Relaxed surfaces of Ni4AsTe7 (P3m1)

Miller indices refer to the conventional cell with roughly a = 7.6 Å, c = 5.4 Å. A slab's termination, or an adsorbate's site, needn't be the most stable one. Unless it was free, the lattice is the bulk crystal's, which may come from another functional.

A (0001) slab (2 As, 8 Ni and 14 Te atoms), relaxed in r2SCAN with the first 8 atoms held:
24
Lattice="7.6541 0 0 -3.8271 6.6287 0 0 0 22.4139" pbc="T T F"
As 3.827 2.21 9.501
Te 0 2.227 9.832
Te -1.898 5.515 9.832
Te 1.898 5.515 9.832
Te 0 4.419 12.582
Te 1.932 1.115 12.696
Te 5.722 1.115 12.696
Te 3.827 4.398 12.696
Te 0 4.419 7.088
Te 1.934 1.117 7.253
Te 5.72 1.117 7.253
Te 3.827 4.395 7.253
Ni 0 0 8.548
Ni -1.911 3.316 8.518
Ni 1.911 3.316 8.518
Ni 0 6.626 8.518
Ni -1.912 3.315 13.949
Ni 1.912 3.315 13.949
Ni 0 6.626 13.949
Ni 0 0 13.965
As 3.827 2.21 14.91
Te 0 2.214 15.296
Te -1.91 5.522 15.296
Te 1.91 5.522 15.296
